Relaxed structures from a DFT study of these cases:
- dichlorobis(cyclopentadienyl)hafnium adsorbed on a full inhibitor layer of (dimethylamino)trimethylsilane (bound by SiMe3(NMe2) → SiC5H14N* + ½ H2; 1.9 per nm²) on bare Ru(0001)
- the reaction HfCp2Cl2 → C10H9Cl2Hf* + H* (by C-H scission; HfCp2Cl2 = dichlorobis(cyclopentadienyl)hafnium) at a full inhibitor layer of (dimethylamino)trimethylsilane (bound by SiMe3(NMe2) → SiC5H14N* + ½ H2; 1.9 per nm²) on bare Ru(0001)
- the reaction HfCp2Cl2 → Hf(C5H5)2Cl* + Cl* (HfCp2Cl2 = dichlorobis(cyclopentadienyl)hafnium) at a full inhibitor layer of (dimethylamino)trimethylsilane (bound by SiMe3(NMe2) → SiC5H14N* + ½ H2; 1.9 per nm²) on bare Ru(0001)
- the reaction [C5H14NSi]* + HfCp2Cl2 → Cl* + [C5H14NSi]Hf(C5H5)2Cl* (HfCp2Cl2 = dichlorobis(cyclopentadienyl)hafnium) at a full inhibitor layer of (dimethylamino)trimethylsilane (bound by SiMe3(NMe2) → SiC5H14N* + ½ H2; 1.9 per nm²) on bare Ru(0001)
- dichlorobis(cyclopentadienyl)hafnium adsorbed on a full inhibitor layer of (dimethylamino)trimethylsilane (bound by SiMe3(NMe2) → SiC5H14N* + ½ H2; 1.9 per nm²), less one molecule per cell, on bare Ru(0001)
- the reaction HfCp2Cl2 → Hf(C5H5)2Cl* + Cl* (HfCp2Cl2 = dichlorobis(cyclopentadienyl)hafnium) at a full inhibitor layer of (dimethylamino)trimethylsilane (bound by SiMe3(NMe2) → SiC5H14N* + ½ H2; 1.9 per nm²), less one molecule per cell, on bare Ru(0001)

They can include metastable forms and reference structures, such as a clean host or a free molecule. Learned potentials proposed many of the starting structures, and made any amorphous part.

A slab (C15H42N3Ru100Si3), relaxed in r2SCAN+rVV10 with the first 50 atoms held:
163
Lattice="13.485 0 0 -6.7425 11.6784 0 0 0 25" pbc="T T F"
Ru 0 1.557 6
Ru 2.697 1.557 6
Ru 5.394 1.557 6
Ru 8.091 1.557 6
Ru 10.788 1.557 6
Ru -1.349 3.893 6
Ru 1.348 3.893 6
Ru 4.045 3.893 6
Ru 6.742 3.893 6
Ru 9.439 3.893 6
Ru -2.697 6.229 6
Ru 0 6.229 6
Ru 2.697 6.229 6
Ru 5.394 6.229 6
Ru 8.091 6.229 6
Ru -4.046 8.564 6
Ru -1.349 8.564 6
Ru 1.348 8.564 6
Ru 4.045 8.564 6
Ru 6.742 8.564 6
Ru -5.394 10.9 6
Ru -2.697 10.9 6
Ru 0 10.9 6
Ru 2.697 10.9 6
Ru 5.394 10.9 6
Ru 1.348 0.779 8.126
Ru 4.045 0.779 8.126
Ru 6.742 0.779 8.126
Ru 9.439 0.779 8.126
Ru 12.136 0.779 8.126
Ru 0 3.114 8.126
Ru 2.697 3.114 8.126
Ru 5.394 3.114 8.126
Ru 8.091 3.114 8.126
Ru 10.788 3.114 8.126
Ru -1.349 5.45 8.126
Ru 1.348 5.45 8.126
Ru 4.045 5.45 8.126
Ru 6.742 5.45 8.126
Ru 9.439 5.45 8.126
Ru -2.697 7.786 8.126
Ru 0 7.786 8.126
Ru 2.697 7.786 8.126
Ru 5.394 7.786 8.126
Ru 8.091 7.786 8.126
Ru -4.046 10.121 8.126
Ru -1.349 10.121 8.126
Ru 1.348 10.121 8.126
Ru 4.045 10.121 8.126
Ru 6.742 10.121 8.126
Ru 2.697 1.562 10.25
Ru -1.34 3.893 10.245
Ru 4.05 3.898 10.249
Ru -4.036 8.566 10.236
Ru 1.343 8.568 10.241
Ru 4.049 8.568 10.244
Ru -5.383 10.913 10.24
Ru -2.704 10.888 10.198
Ru 5.391 10.902 10.246
Ru 0.006 1.57 10.253
Ru 5.398 1.552 10.256
Ru 8.088 1.554 10.252
Ru 10.786 1.552 10.264
Ru 1.342 3.893 10.266
Ru 6.743 3.904 10.257
Ru 9.433 3.903 10.252
Ru -2.707 6.213 10.254
Ru 0.004 6.226 10.255
Ru 2.698 6.223 10.261
Ru 5.396 6.223 10.254
Ru 8.082 6.222 10.264
Ru -1.347 8.582 10.262
Ru 6.739 8.562 10.258
Ru -0.006 10.89 10.263
Ru 2.691 10.891 10.251
Ru 1.298 0.766 12.338
Ru 4.038 0.782 12.312
Ru 6.77 0.823 12.305
Ru 9.438 0.795 12.29
Ru 12.111 0.765 12.276
Ru 2.715 3.133 12.307
Ru 5.396 3.099 12.283
Ru 8.099 3.075 12.287
Ru 10.763 3.098 12.279
Ru 4.03 5.444 12.293
Ru -1.332 5.492 12.281
Ru 1.362 5.47 12.294
Ru -2.663 7.763 12.29
Ru -0.015 7.761 12.292
Ru 2.715 7.764 12.286
Ru 5.375 7.809 12.288
Ru 8.102 7.83 12.29
Ru -4.065 10.096 12.337
Ru 4.094 10.125 12.285
Ru 6.763 10.103 12.287
Ru -0.017 3.128 12.402
Ru 6.723 5.451 12.398
Ru 9.445 5.47 12.357
Ru 1.414 10.1 12.405
Ru -1.303 10.108 12.504
C -2.782 10.832 13.736
H 4.021 0.344 14.028
C 0.881 0.404 14.418
H 11.203 3.263 14.548
H 2.987 3.39 14.529
C 9.639 5.575 14.493
H 7.633 8.502 14.491
N 1.571 9.963 14.614
Si -0.258 10.216 14.637
H 6.624 11.658 14.619
N -0.175 3.14 14.701
H 5.722 3.484 14.663
N 6.648 5.392 14.702
H 1.41 7.852 14.748
H 3.072 8.482 14.731
H 4.542 5.571 14.807
H -3.013 6.235 14.784
H -3.027 10.498 14.753
H -5.151 11.343 14.804
H 8.883 0.311 14.865
H 11.816 1.635 14.883
H 7.488 3.446 14.862
H 9.885 4.578 14.871
H 0.983 4.902 14.907
H -0.766 5.163 14.862
H 5.417 7.111 14.879
H 3.468 10.817 14.94
H 6.592 1.045 15.039
C -1.521 2.694 15.104
C 6.577 3.985 15.144
C 2.049 8.663 15.1
C 0.022 4.5 15.238
C 5.437 6.069 15.207
C 2.422 10.995 15.22
Si 1.039 1.967 15.369
C 2.704 2.809 15.425
Si 8.151 6.163 15.388
C 7.94 8.016 15.432
H -0.719 7.88 15.467
C 6.308 0.157 15.614
H 3.495 2.07 15.576
H -4.585 8.459 15.714
C -0.892 8.892 15.839
H 5.266 0.285 15.913
H -1.973 9.003 15.957
H 11.791 2.872 16.175
H 6.436 3.918 16.232
H 7.198 8.305 16.182
H 2.075 8.645 16.199
H 2.734 3.514 16.263
H -0.02 4.5 16.337
H 5.391 6.028 16.306
H 2.34 10.966 16.316
H 6.913 0.133 16.525
H -0.434 8.99 16.83
C 0.589 1.672 17.176
C 8.254 5.646 17.198
H -0.335 1.103 17.29
H 8.49 4.587 17.32
H 1.39 1.081 17.632
H 9.068 6.215 17.659
H 0.499 2.592 17.76
H 7.348 5.862 17.77

A slab (C25Cl2H52HfN3Ru100Si3), relaxed in r2SCAN+rVV10 with the first 50 atoms held:
186
Lattice="13.485 0 0 -6.7425 11.6784 0 0 0 30" pbc="T T F"
Ru 0 1.557 6
Ru 2.697 1.557 6
Ru 5.394 1.557 6
Ru 8.091 1.557 6
Ru 10.788 1.557 6
Ru -1.349 3.893 6
Ru 1.348 3.893 6
Ru 4.045 3.893 6
Ru 6.742 3.893 6
Ru 9.439 3.893 6
Ru -2.697 6.229 6
Ru 0 6.229 6
Ru 2.697 6.229 6
Ru 5.394 6.229 6
Ru 8.091 6.229 6
Ru -4.046 8.564 6
Ru -1.349 8.564 6
Ru 1.348 8.564 6
Ru 4.045 8.564 6
Ru 6.742 8.564 6
Ru -5.394 10.9 6
Ru -2.697 10.9 6
Ru 0 10.9 6
Ru 2.697 10.9 6
Ru 5.394 10.9 6
Ru 1.348 0.779 8.126
Ru 4.045 0.779 8.126
Ru 6.742 0.779 8.126
Ru 9.439 0.779 8.126
Ru 12.136 0.779 8.126
Ru 0 3.114 8.126
Ru 2.697 3.114 8.126
Ru 5.394 3.114 8.126
Ru 8.091 3.114 8.126
Ru 10.788 3.114 8.126
Ru -1.349 5.45 8.126
Ru 1.348 5.45 8.126
Ru 4.045 5.45 8.126
Ru 6.742 5.45 8.126
Ru 9.439 5.45 8.126
Ru -2.697 7.786 8.126
Ru 0 7.786 8.126
Ru 2.697 7.786 8.126
Ru 5.394 7.786 8.126
Ru 8.091 7.786 8.126
Ru -4.046 10.121 8.126
Ru -1.349 10.121 8.126
Ru 1.348 10.121 8.126
Ru 4.045 10.121 8.126
Ru 6.742 10.121 8.126
Ru 2.703 1.568 10.232
Ru 5.402 1.553 10.248
Ru 4.045 3.898 10.248
Ru 6.74 3.894 10.248
Ru -2.712 6.212 10.227
Ru 8.09 6.218 10.237
Ru -4.043 8.571 10.234
Ru 1.34 8.568 10.247
Ru 4.042 8.561 10.241
Ru 6.743 8.553 10.244
Ru -2.703 10.889 10.196
Ru 5.393 10.909 10.241
Ru 0.008 1.572 10.264
Ru 8.093 1.555 10.266
Ru 10.787 1.555 10.272
Ru -1.343 3.893 10.271
Ru 1.347 3.89 10.261
Ru 9.44 3.894 10.254
Ru 0.001 6.225 10.252
Ru 2.701 6.228 10.261
Ru 5.395 6.218 10.258
Ru -1.346 8.585 10.255
Ru -5.379 10.908 10.255
Ru -0.011 10.892 10.272
Ru 2.691 10.898 10.27
Ru 1.294 0.783 12.327
Ru 4.034 0.784 12.296
Ru 6.76 0.833 12.307
Ru 9.438 0.806 12.302
Ru 12.162 0.794 12.317
Ru 2.723 3.13 12.298
Ru 5.39 3.116 12.283
Ru 8.088 3.11 12.31
Ru 10.764 3.091 12.296
Ru 4.044 5.435 12.305
Ru 6.748 5.437 12.291
Ru -1.368 5.489 12.308
Ru 1.37 5.467 12.29
Ru 2.678 7.747 12.287
Ru -2.703 7.756 12.302
Ru 0.019 7.78 12.286
Ru 5.395 7.764 12.311
Ru 8.103 7.797 12.274
Ru -4.063 10.1 12.338
Ru 4.078 10.11 12.285
Ru 6.79 10.081 12.274
Ru 0 3.157 12.407
Ru 9.446 5.47 12.376
Ru 1.386 10.117 12.395
Ru -1.321 10.119 12.5
C -2.814 10.854 13.749
H 4.011 0.351 14.023
C -2.92 6.216 14.053
C 0.349 0.462 14.218
H -2.728 7.346 14.201
H 12.7 0.51 14.299
H -1.908 5.763 14.276
Cl 5.371 9.245 14.288
H 7.607 3.503 14.541
N 1.515 10.064 14.603
Si -0.31 10.33 14.635
H -6.153 11.155 14.632
H 3.156 2.777 14.678
N -0.069 3.25 14.738
H -2.111 3.844 14.746
H 8.795 0.421 14.819
H 6.99 5.148 14.817
H 1.29 7.968 14.785
H 2.971 8.535 14.771
H -3.053 10.521 14.768
H 1.509 4.641 14.866
H 6.543 1.186 14.994
H 11.633 2.129 15.021
H -0.101 5.359 14.977
H 3.392 10.947 14.969
C 1.957 8.766 15.121
C -1.453 3.121 15.237
H -4.62 8.37 15.225
C 2.34 11.117 15.209
Si 0.876 1.829 15.34
C 7.424 4.278 15.324
C 0.505 4.499 15.273
H 7.456 7.323 15.287
H 4.89 6.749 15.389
C 2.664 2.311 15.542
H -0.806 8.031 15.539
C 6.266 0.296 15.571
Si 9.57 6.026 15.682
C 8.432 7.507 15.744
H 3.244 1.417 15.783
H 5.226 0.429 15.874
C -0.919 9.057 15.897
H 9.409 2.644 16.015
H 6.66 3.86 15.994
N 8.625 4.612 16.036
H -1.984 9.217 16.084
H 2.401 6.186 16.181
H 1.964 8.775 16.224
H -1.489 3.289 16.319
H 2.215 11.121 16.302
H 2.758 2.999 16.388
H 0.558 4.471 16.373
C 4.607 6.383 16.368
H 6.87 0.278 16.483
C 9.14 3.444 16.723
C 3.291 6.041 16.774
H 8.279 7.783 16.792
H 6.577 9.116 16.787
H -0.393 9.147 16.854
H -1.859 5.455 17.026
H 4.489 10.756 16.973
C 0.329 1.457 17.105
C -2.697 6.149 17.105
H -2.273 7.154 17.141
H 12.784 1.106 17.177
H 10.014 3.691 17.322
H 8.37 3.039 17.392
C 5.477 6.079 17.446
H 6.551 6.19 17.437
H 0.967 0.661 17.5
C 6.021 9.316 17.689
H 0.445 2.319 17.77
C 4.899 10.173 17.784
C 3.341 5.545 18.091
H -3.2 5.964 18.058
Hf 4.046 7.911 18.209
C 4.694 5.592 18.532
H 2.492 5.254 18.689
Cl 1.818 8.282 18.997
C 6.247 8.744 18.961
C 4.439 10.144 19.126
H 7.021 8.034 19.208
H 5.068 5.238 19.481
H 3.585 10.673 19.517
C 5.26 9.239 19.853
H 5.173 9.003 20.903

A slab (C25Cl2H52HfN3Ru100Si3), relaxed in r2SCAN+rVV10 with the first 50 atoms held:
186
Lattice="13.485 0 0 -6.7425 11.6784 0 0 0 30" pbc="T T F"
Ru 0 1.557 6
Ru 2.697 1.557 6
Ru 5.394 1.557 6
Ru 8.091 1.557 6
Ru 10.788 1.557 6
Ru -1.349 3.893 6
Ru 1.348 3.893 6
Ru 4.045 3.893 6
Ru 6.742 3.893 6
Ru 9.439 3.893 6
Ru -2.697 6.229 6
Ru 0 6.229 6
Ru 2.697 6.229 6
Ru 5.394 6.229 6
Ru 8.091 6.229 6
Ru -4.046 8.564 6
Ru -1.349 8.564 6
Ru 1.348 8.564 6
Ru 4.045 8.564 6
Ru 6.742 8.564 6
Ru -5.394 10.9 6
Ru -2.697 10.9 6
Ru 0 10.9 6
Ru 2.697 10.9 6
Ru 5.394 10.9 6
Ru 1.348 0.779 8.126
Ru 4.045 0.779 8.126
Ru 6.742 0.779 8.126
Ru 9.439 0.779 8.126
Ru 12.136 0.779 8.126
Ru 0 3.114 8.126
Ru 2.697 3.114 8.126
Ru 5.394 3.114 8.126
Ru 8.091 3.114 8.126
Ru 10.788 3.114 8.126
Ru -1.349 5.45 8.126
Ru 1.348 5.45 8.126
Ru 4.045 5.45 8.126
Ru 6.742 5.45 8.126
Ru 9.439 5.45 8.126
Ru -2.697 7.786 8.126
Ru 0 7.786 8.126
Ru 2.697 7.786 8.126
Ru 5.394 7.786 8.126
Ru 8.091 7.786 8.126
Ru -4.046 10.121 8.126
Ru -1.349 10.121 8.126
Ru 1.348 10.121 8.126
Ru 4.045 10.121 8.126
Ru 6.742 10.121 8.126
Ru 2.704 1.566 10.235
Ru -1.343 3.891 10.25
Ru 9.434 3.886 10.239
Ru -2.708 6.212 10.239
Ru 0.004 6.23 10.249
Ru 8.086 6.217 10.25
Ru -4.039 8.574 10.232
Ru 1.339 8.566 10.245
Ru 4.039 8.562 10.242
Ru 6.743 8.552 10.239
Ru -2.704 10.889 10.198
Ru 5.387 10.911 10.234
Ru 0.008 1.572 10.259
Ru 5.402 1.555 10.254
Ru 8.092 1.552 10.262
Ru 10.788 1.552 10.266
Ru 1.346 3.889 10.262
Ru 4.049 3.901 10.251
Ru 6.74 3.902 10.261
Ru 2.706 6.226 10.265
Ru 5.403 6.213 10.272
Ru -1.346 8.586 10.266
Ru -5.377 10.913 10.254
Ru -0.012 10.89 10.271
Ru 2.687 10.897 10.268
Ru 1.289 0.791 12.331
Ru 4.034 0.789 12.309
Ru 6.763 0.823 12.303
Ru 9.433 0.804 12.298
Ru 12.162 0.791 12.31
Ru 2.721 3.131 12.301
Ru 5.38 3.106 12.287
Ru 8.103 3.085 12.293
Ru 10.768 3.1 12.286
Ru 4.033 5.43 12.307
Ru -1.327 5.491 12.273
Ru 1.376 5.463 12.292
Ru 9.47 5.478 12.321
Ru -2.692 7.731 12.313
Ru 2.677 7.749 12.288
Ru 0.005 7.764 12.291
Ru 5.382 7.783 12.294
Ru 8.1 7.827 12.262
Ru -4.071 10.103 12.336
Ru 4.07 10.113 12.281
Ru 6.782 10.092 12.261
Ru -0.02 3.165 12.401
Ru 6.782 5.434 12.406
Ru 1.379 10.115 12.403
Ru -1.326 10.121 12.5
C -2.824 10.849 13.748
H 4.002 0.349 14.035
C 0.297 0.496 14.204
C -3.393 6.328 14.185
H 12.64 0.502 14.259
H -3.127 7.431 14.272
Cl 5.315 9.299 14.267
H 11.206 3.818 14.552
N 1.486 10.016 14.624
H -6.197 11.197 14.635
H 2.968 2.89 14.748
N -0.236 3.267 14.718
H 6.336 3.347 14.735
H 8.115 3.445 14.669
N 7.094 5.318 14.727
H -2.559 5.803 14.666
H 2.962 8.493 14.725
Si -0.348 10.231 14.656
H 1.283 7.915 14.829
H 7.923 8.624 14.779
H -3.074 10.508 14.761
H 8.737 0.377 14.879
H 11.471 2.11 14.926
H 1.275 4.735 14.94
H -0.373 5.37 14.917
H 3.347 10.921 15.037
H 6.505 1.045 15.139
C -1.649 3.119 15.123
C 7.209 3.894 15.106
H 5.025 5.203 15.094
H 5.675 6.849 15.127
C 1.961 8.722 15.115
C 0.251 4.543 15.273
Si 8.578 6.252 15.282
C 2.289 11.073 15.261
Si 0.723 1.873 15.355
C 5.877 5.818 15.405
H -0.856 7.88 15.441
C 2.493 2.397 15.606
C 6.195 0.141 15.674
C 8.099 8.011 15.672
H 3.099 1.515 15.833
C -0.969 8.889 15.846
H 5.146 0.273 15.945
H -2.038 9.043 16.019
H -1.775 3.343 16.192
H 7.257 3.772 16.197
H 3.025 6.243 16.228
H -4.522 8.448 16.186
H 2.048 8.74 16.223
H 7.233 8.111 16.327
H 0.223 4.526 16.371
H 2.147 11.052 16.35
H 2.557 3.074 16.465
H 5.984 5.742 16.499
H 6.767 0.072 16.604
H 9.524 4.45 16.755
H -0.464 8.956 16.816
H 5.127 9.134 16.796
C 9.115 5.452 16.897
H 12.557 1.073 17.074
C 0.093 1.463 17.082
H 0.585 6.868 17.185
H 9.905 6.074 17.327
C 2.708 6.177 17.26
H 0.731 0.683 17.508
H 8.31 5.383 17.634
H 0.13 2.318 17.763
C 1.404 6.455 17.756
C 4.968 9.094 17.864
H 4.502 5.366 18.309
H 3.894 11.005 18.283
C 3.481 5.706 18.357
H 5.951 7.186 18.471
C 4.362 10.107 18.657
Hf 2.975 8.06 18.792
C 5.41 8.075 18.753
C 1.383 6.189 19.137
Cl 1.125 9.525 19.186
C 2.676 5.752 19.53
H 0.548 6.367 19.797
C 4.397 9.703 20.004
C 5.025 8.432 20.075
H 2.968 5.427 20.517
H 3.959 10.238 20.833
H 5.234 7.875 20.974

A slab (C25Cl2H52HfN3Ru100Si3, net moment 1 μB), relaxed in r2SCAN+rVV10 with the first 50 atoms held:
186
Lattice="13.485 0 0 -6.7425 11.6784 0 0 0 30" pbc="T T F"
Ru 0 1.557 6
Ru 2.697 1.557 6
Ru 5.394 1.557 6
Ru 8.091 1.557 6
Ru 10.788 1.557 6
Ru -1.349 3.893 6
Ru 1.348 3.893 6
Ru 4.045 3.893 6
Ru 6.742 3.893 6
Ru 9.439 3.893 6
Ru -2.697 6.229 6
Ru 0 6.229 6
Ru 2.697 6.229 6
Ru 5.394 6.229 6
Ru 8.091 6.229 6
Ru -4.046 8.564 6
Ru -1.349 8.564 6
Ru 1.348 8.564 6
Ru 4.045 8.564 6
Ru 6.742 8.564 6
Ru -5.394 10.9 6
Ru -2.697 10.9 6
Ru 0 10.9 6
Ru 2.697 10.9 6
Ru 5.394 10.9 6
Ru 1.348 0.779 8.126
Ru 4.045 0.779 8.126
Ru 6.742 0.779 8.126
Ru 9.439 0.779 8.126
Ru 12.136 0.779 8.126
Ru 0 3.114 8.126
Ru 2.697 3.114 8.126
Ru 5.394 3.114 8.126
Ru 8.091 3.114 8.126
Ru 10.788 3.114 8.126
Ru -1.349 5.45 8.126
Ru 1.348 5.45 8.126
Ru 4.045 5.45 8.126
Ru 6.742 5.45 8.126
Ru 9.439 5.45 8.126
Ru -2.697 7.786 8.126
Ru 0 7.786 8.126
Ru 2.697 7.786 8.126
Ru 5.394 7.786 8.126
Ru 8.091 7.786 8.126
Ru -4.046 10.121 8.126
Ru -1.349 10.121 8.126
Ru 1.348 10.121 8.126
Ru 4.045 10.121 8.126
Ru 6.742 10.121 8.126
Ru 2.702 1.568 10.231
Ru 5.402 1.553 10.249
Ru 4.045 3.897 10.248
Ru 6.74 3.892 10.248
Ru -2.712 6.212 10.227
Ru 8.09 6.218 10.236
Ru -4.043 8.571 10.234
Ru 1.34 8.568 10.247
Ru 4.042 8.56 10.241
Ru 6.743 8.553 10.244
Ru -2.703 10.888 10.196
Ru 5.393 10.908 10.241
Ru 0.008 1.572 10.263
Ru 8.094 1.555 10.269
Ru 10.787 1.555 10.272
Ru -1.343 3.892 10.271
Ru 1.347 3.891 10.261
Ru 9.44 3.894 10.255
Ru 0.002 6.225 10.252
Ru 2.701 6.228 10.262
Ru 5.394 6.217 10.257
Ru -1.346 8.584 10.255
Ru -5.379 10.908 10.255
Ru -0.012 10.892 10.273
Ru 2.691 10.898 10.27
Ru 1.293 0.783 12.327
Ru 4.033 0.784 12.294
Ru 6.759 0.83 12.31
Ru 9.441 0.803 12.304
Ru 12.162 0.793 12.316
Ru 2.723 3.128 12.298
Ru 5.386 3.117 12.283
Ru 8.087 3.112 12.313
Ru 10.767 3.091 12.296
Ru 4.045 5.434 12.305
Ru 6.746 5.437 12.289
Ru -1.369 5.49 12.309
Ru 1.369 5.465 12.29
Ru 2.678 7.748 12.289
Ru -2.703 7.757 12.302
Ru 0.018 7.781 12.285
Ru 5.395 7.763 12.309
Ru 8.103 7.796 12.274
Ru -4.062 10.101 12.338
Ru 4.079 10.109 12.285
Ru 6.788 10.08 12.274
Ru 0 3.157 12.408
Ru 9.45 5.472 12.371
Ru 1.387 10.117 12.393
Ru -1.321 10.118 12.499
C -2.813 10.856 13.747
H 4.007 0.355 14.02
C -2.919 6.219 14.053
C 0.332 0.461 14.209
H -2.734 7.35 14.203
H 12.682 0.512 14.291
H -1.905 5.772 14.279
Cl 5.369 9.238 14.279
H 7.721 3.448 14.49
N 1.514 10.047 14.594
Si -0.302 10.348 14.633
H -6.178 11.152 14.624
H 3.151 2.73 14.697
N -0.068 3.25 14.735
H -2.108 3.857 14.733
H 8.855 0.388 14.82
H 7.033 5.072 14.772
H 1.237 7.956 14.772
H 2.934 8.479 14.756
H -3.05 10.524 14.766
H 6.628 1.208 14.92
H 1.525 4.628 14.87
H 11.627 2.143 15.023
H -0.081 5.36 14.971
H 3.409 10.87 15.016
C 1.926 8.734 15.111
C -1.455 3.135 15.231
H 7.428 7.261 15.241
H -4.673 8.344 15.199
C 2.357 11.077 15.221
Si 0.856 1.818 15.347
C 7.489 4.213 15.278
C 0.516 4.496 15.271
C 6.306 0.344 15.516
H 5.037 6.728 15.498
C 2.648 2.275 15.56
H -0.849 8.082 15.58
Si 9.566 6.022 15.68
C 8.39 7.473 15.715
H 5.266 0.527 15.791
H 3.209 1.369 15.806
H 6.725 3.755 15.922
C -0.929 9.115 15.923
N 8.658 4.58 16.018
H 9.463 2.622 16.078
H -1.985 9.306 16.131
H 2.518 6.165 16.163
H 1.943 8.738 16.209
H -1.492 3.311 16.311
H 2.199 11.087 16.309
H 6.892 0.335 16.439
H 2.752 2.962 16.406
H 0.565 4.47 16.371
C 4.717 6.297 16.437
C 9.171 3.441 16.754
C 3.384 5.961 16.774
H 8.204 7.754 16.755
H 6.475 9.134 16.798
H -0.381 9.204 16.867
H -1.861 5.503 17.04
H 12.734 1.08 17.146
C 0.279 1.435 17.097
C -2.715 6.181 17.108
H -2.312 7.194 17.14
H 4.341 10.657 17.282
H 8.393 3.048 17.42
H 10.031 3.716 17.361
H 0.91 0.638 17.502
C 5.544 5.908 17.521
H 6.62 5.997 17.552
H 0.379 2.293 17.769
C 5.999 9.257 17.759
C 4.861 10.057 18.013
C 3.38 5.387 18.062
H -3.219 5.994 18.061
Hf 4.127 7.731 18.368
C 4.718 5.366 18.543
H 2.505 5.081 18.615
Cl 1.838 8.166 18.95
C 6.367 8.624 18.967
H 7.191 7.938 19.099
C 4.532 9.927 19.385
H 5.052 4.948 19.481
H 3.696 10.392 19.883
C 5.453 9.02 19.977
H 5.486 8.73 21.016

A slab (C15H42N3Ru100Si3), relaxed in r2SCAN+rVV10 with the first 50 atoms held:
163
Lattice="13.485 0 0 -6.7425 11.6784 0 0 0 25" pbc="T T F"
Ru 0 1.557 6
Ru 2.697 1.557 6
Ru 5.394 1.557 6
Ru 8.091 1.557 6
Ru 10.788 1.557 6
Ru -1.349 3.893 6
Ru 1.348 3.893 6
Ru 4.045 3.893 6
Ru 6.742 3.893 6
Ru 9.439 3.893 6
Ru -2.697 6.229 6
Ru 0 6.229 6
Ru 2.697 6.229 6
Ru 5.394 6.229 6
Ru 8.091 6.229 6
Ru -4.046 8.564 6
Ru -1.349 8.564 6
Ru 1.348 8.564 6
Ru 4.045 8.564 6
Ru 6.742 8.564 6
Ru -5.394 10.9 6
Ru -2.697 10.9 6
Ru 0 10.9 6
Ru 2.697 10.9 6
Ru 5.394 10.9 6
Ru 1.348 0.779 8.126
Ru 4.045 0.779 8.126
Ru 6.742 0.779 8.126
Ru 9.439 0.779 8.126
Ru 12.136 0.779 8.126
Ru 0 3.114 8.126
Ru 2.697 3.114 8.126
Ru 5.394 3.114 8.126
Ru 8.091 3.114 8.126
Ru 10.788 3.114 8.126
Ru -1.349 5.45 8.126
Ru 1.348 5.45 8.126
Ru 4.045 5.45 8.126
Ru 6.742 5.45 8.126
Ru 9.439 5.45 8.126
Ru -2.697 7.786 8.126
Ru 0 7.786 8.126
Ru 2.697 7.786 8.126
Ru 5.394 7.786 8.126
Ru 8.091 7.786 8.126
Ru -4.046 10.121 8.126
Ru -1.349 10.121 8.126
Ru 1.348 10.121 8.126
Ru 4.045 10.121 8.126
Ru 6.742 10.121 8.126
Ru 0.007 1.55 10.247
Ru 5.393 1.568 10.245
Ru 8.101 1.567 10.244
Ru 1.362 3.901 10.249
Ru 9.437 3.903 10.238
Ru 5.393 6.231 10.243
Ru -1.347 8.559 10.229
Ru 4.041 8.566 10.247
Ru -5.401 10.899 10.222
Ru -2.683 10.887 10.248
Ru 0.009 10.884 10.25
Ru 5.393 10.892 10.25
Ru 2.69 1.564 10.266
Ru 10.779 1.567 10.262
Ru -1.355 3.897 10.25
Ru 4.045 3.889 10.257
Ru 6.741 3.893 10.26
Ru -2.703 6.224 10.254
Ru 0.006 6.226 10.257
Ru 2.693 6.229 10.256
Ru 8.093 6.235 10.257
Ru -4.048 8.553 10.258
Ru 1.343 8.571 10.259
Ru 6.746 8.562 10.252
Ru 2.69 10.898 10.262
Ru 1.364 0.757 12.32
Ru 4.059 0.791 12.3
Ru 6.732 0.796 12.295
Ru 9.423 0.789 12.295
Ru 12.105 0.787 12.309
Ru 0.005 3.116 12.304
Ru 2.71 3.134 12.308
Ru 8.103 3.126 12.295
Ru 5.388 3.152 12.304
Ru 4.045 5.446 12.303
Ru 6.738 5.42 12.292
Ru 9.461 5.432 12.294
Ru -1.354 5.496 12.304
Ru 1.361 5.463 12.304
Ru -2.666 7.783 12.285
Ru -0.018 7.762 12.293
Ru 2.709 7.764 12.296
Ru 5.355 7.791 12.283
Ru -4.046 10.116 12.295
Ru 4.074 10.106 12.283
Ru 6.767 10.125 12.34
Ru -1.335 10.168 12.338
Ru 10.838 3.103 12.382
Ru 8.059 7.756 12.39
Ru 1.38 10.103 12.401
C 12.063 2.406 14.01
C -5.423 10.664 14.017
C -1.162 11.505 14.041
H -0.309 2.747 14.135
H -4.293 10.393 14.149
H 6.326 0.715 14.157
H 12.127 1.268 14.211
H 1.276 0.023 14.437
H 4.654 0.272 14.474
N 7.88 7.768 14.716
N 1.383 10.151 14.713
H 3.275 11.093 14.727
H 8.652 0.538 14.823
H 9.106 3.761 14.839
H 7.131 5.793 14.804
H 9.387 6.309 14.847
H 5.877 7.044 14.84
H -3.506 7.972 14.868
H 2.93 8.723 14.854
H 4.991 9.222 14.923
H -2.103 5.371 15.047
H -1.088 8.026 14.985
H 1.307 8.042 14.969
C 6.878 6.79 15.194
C 9.187 7.315 15.23
C 2.28 11.242 15.159
C 1.928 8.888 15.261
Si 7.443 9.447 15.286
Si -0.319 10.409 15.299
H -0.47 5.052 15.604
C 5.639 9.569 15.729
H 8.014 2.736 15.767
Si 11.64 3 15.762
C 8.917 3.357 15.841
C -1.524 4.84 15.811
C -1.081 8.78 15.777
H 5.407 10.626 15.896
H -2.116 8.968 16.07
N 10.05 2.578 16.3
H 6.875 6.734 16.293
H 9.205 7.282 16.328
H 2.374 11.258 16.252
H 2.001 8.934 16.358
H 0.398 2.338 16.522
H 8.688 4.2 16.516
H 5.41 9.021 16.647
H -0.569 8.372 16.653
H 6.844 0.726 16.766
H -1.776 5.261 16.789
H -4.037 9.817 16.767
H 12.733 1.05 16.882
C -0.615 2.134 16.884
C -5.12 9.77 16.893
C -0.246 11.379 16.908
H -5.446 10.743 17.275
H -1.258 11.432 17.321
H 8.877 1.468 17.636
C 9.818 2.029 17.623
H 8.145 9.028 17.665
H 0.387 10.903 17.663
H 10.616 1.346 17.912
H -0.672 2.479 17.919
H 9.737 2.81 18.397
